Relaxed surfaces of CoNbO4 (C2/m)

Miller indices refer to the conventional cell with roughly a = 12.1 Å, b = 3.7 Å, c = 6.5 Å, beta = 107.6°. A slab's termination, or an adsorbate's site, needn't be the most stable one. Unless it was free, the lattice is the bulk crystal's, which may come from another functional.

A (001) slab (4 Co, 4 Nb and 16 O atoms), relaxed in r2SCAN+rVV10:
24
Lattice="3.7851 0 0 -1.8925 6.0237 0 0 0 25.3463" pbc="T T F"
O 0 0.043 7.409
O 0 3.84 7.431
O 1.892 2.288 7.593
Co 1.893 4.209 7.664
Nb 0 1.778 8.008
O 1.893 4.315 9.44
O 0 1.686 9.785
Nb 1.893 4.239 11.23
O 0 3.725 11.473
Co 0 1.823 11.623
O 1.893 2.135 11.821
O 1.893 6.001 11.839
O 0 1.919 13.525
O 1.893 4.077 13.507
Co 1.893 2.231 13.723
O 1.893 0.329 13.873
Nb 1.893 5.838 14.117
O 1.893 2.368 15.561
O 1.893 5.763 15.906
Nb 1.893 2.276 17.338
Co 1.893 5.869 17.682
O 0 1.766 17.753
O 1.893 0.214 17.916
O 1.893 4.011 17.937

A (40-1) slab (8 Co, 8 Nb and 32 O atoms), relaxed in r2SCAN+rVV10:
48
Lattice="3.7851 0 0 1.8925 12.4226 0 0 0 25.8777" pbc="T T F"
O 1.893 3.256 7.397
O 3.785 5.336 7.359
Nb 1.893 5.387 7.931
O 1.893 7.176 8.284
O 3.785 9.3 8.284
O 1.893 0.542 8.467
Co 1.893 8.972 8.576
Co 3.785 11.113 8.557
O 1.893 10.868 8.759
Nb 1.893 2.314 8.925
O 3.785 2.442 9.549
O 1.893 4.576 9.587
O 1.893 8.909 10.384
O 3.785 10.991 10.381
Nb 1.893 11.14 10.947
O 1.893 2.557 11.169
O 3.785 0.458 11.302
Co 3.785 2.294 11.439
Co 1.893 4.433 11.42
O 1.893 6.268 11.636
O 3.785 4.186 11.691
Nb 1.893 8 12.026
O 3.785 8.19 12.551
O 1.893 10.256 12.57
O 3.785 2.167 13.307
O 1.893 4.233 13.326
Nb 3.785 4.423 13.852
O 3.785 6.154 14.241
O 1.893 8.236 14.187
Co 1.893 10.128 14.438
Co 3.785 7.989 14.458
O 1.893 11.964 14.575
O 3.785 9.866 14.709
Nb 3.785 1.283 14.93
O 1.893 1.432 15.496
O 3.785 3.514 15.494
O 3.785 7.847 16.29
O 1.893 9.981 16.328
Nb 3.785 10.108 16.953
O 3.785 1.555 17.119
Co 1.893 1.309 17.32
Co 3.785 3.451 17.302
O 3.785 11.881 17.411
O 1.893 3.123 17.594
O 3.785 5.246 17.594
Nb 3.785 7.035 17.947
O 1.893 7.086 18.518
O 3.785 9.167 18.481

A (110) slab (6 Co, 6 Nb and 24 O atoms), relaxed in r2SCAN+rVV10:
36
Lattice="6.314 0 0 -1.879 6.1516 0 0 0 24.5458" pbc="T T F"
O 1.001 4.396 7.353
O 2.695 2.304 7.761
Co 2.717 4.185 7.974
O 2.839 6.081 8.039
O 4.538 3.862 8.185
Nb 4.525 1.673 8.443
Nb -0.075 4.477 8.834
O -0.017 2.193 8.864
O 1.64 0.097 9.155
Co 1.775 1.912 9.406
O 1.872 3.812 9.593
O 3.594 1.684 10.066
O -0.221 4.063 10.883
O 1.478 1.955 11.351
Co 1.571 3.856 11.528
O 1.688 5.674 11.819
O 3.33 3.585 12.04
Nb 3.437 1.286 12.058
O 5.15 1.874 12.505
Nb -1.271 4.172 12.488
O -1.401 5.936 12.727
Co 0.595 1.602 13.018
O 0.688 3.504 13.194
O 2.387 1.395 13.663
O 4.886 3.775 14.48
O 0.293 1.646 14.953
Co 0.391 3.547 15.14
O 0.526 5.361 15.39
Nb 2.241 0.981 15.712
O 2.183 3.266 15.682
Nb 3.955 3.786 16.103
O 3.942 1.597 16.36
O 3.762 5.53 16.507
Co 5.763 1.274 16.572
O -0.529 3.155 16.785
O 1.165 1.062 17.193

A (110) slab (10 Co, 10 Nb and 40 O atoms), relaxed in r2SCAN+rVV10 with the first 24 atoms held:
60
Lattice="6.314 0 0 -1.879 6.1516 0 0 0 31.7346" pbc="T T F"
O 5.158 1.865 12.479
Nb 4.998 4.152 12.649
O -1.414 5.927 12.79
Co 0.602 1.601 13.009
O 0.697 3.493 13.221
O 2.417 1.392 13.561
O 4.929 3.72 14.579
O 0.334 1.619 14.919
Co 0.429 3.511 15.131
O 0.566 5.337 15.351
Nb 2.348 0.96 15.491
O 2.187 3.247 15.661
O 4.024 1.519 16.074
Nb 3.863 3.805 16.244
O 3.766 5.58 16.384
Co 5.782 1.254 16.603
O -0.437 3.147 16.816
O 1.282 1.045 17.156
O 3.794 3.373 18.173
O 5.514 1.272 18.513
Co -0.705 3.165 18.726
O -0.569 4.99 18.945
Nb 1.213 0.614 19.085
O 1.053 2.9 19.255
O 0.91 4.434 7.427
O 2.629 2.347 7.745
Co 2.642 4.223 7.989
O 2.772 6.118 8.015
O 4.471 3.907 8.208
Nb 4.476 1.719 8.38
O -0.084 2.213 8.877
Nb -0.157 4.503 8.924
O 1.564 0.127 9.204
Co 1.711 1.942 9.408
O 1.815 3.835 9.616
O 3.547 1.726 10.011
O -0.257 4.079 10.975
O 1.457 1.963 11.332
Co 1.551 3.859 11.543
O 1.704 5.678 11.78
Nb 3.477 1.295 11.948
O 3.315 3.581 12.077
O 2.896 1.184 19.657
Nb 2.734 3.47 19.787
O 2.628 5.239 19.954
Co 4.66 0.906 20.192
O 4.754 2.802 20.403
O 0.154 0.686 20.759
O 2.664 3.039 21.724
O 4.395 0.931 22.119
Co 4.5 2.823 22.326
O 4.647 4.638 22.531
Nb 0.054 0.262 22.811
O -0.019 2.553 22.858
Nb 1.735 3.046 23.355
O 1.74 0.858 23.527
Co 3.568 0.543 23.745
O 1.56 4.799 23.72
O 3.582 2.418 23.99
O 5.301 0.331 24.307
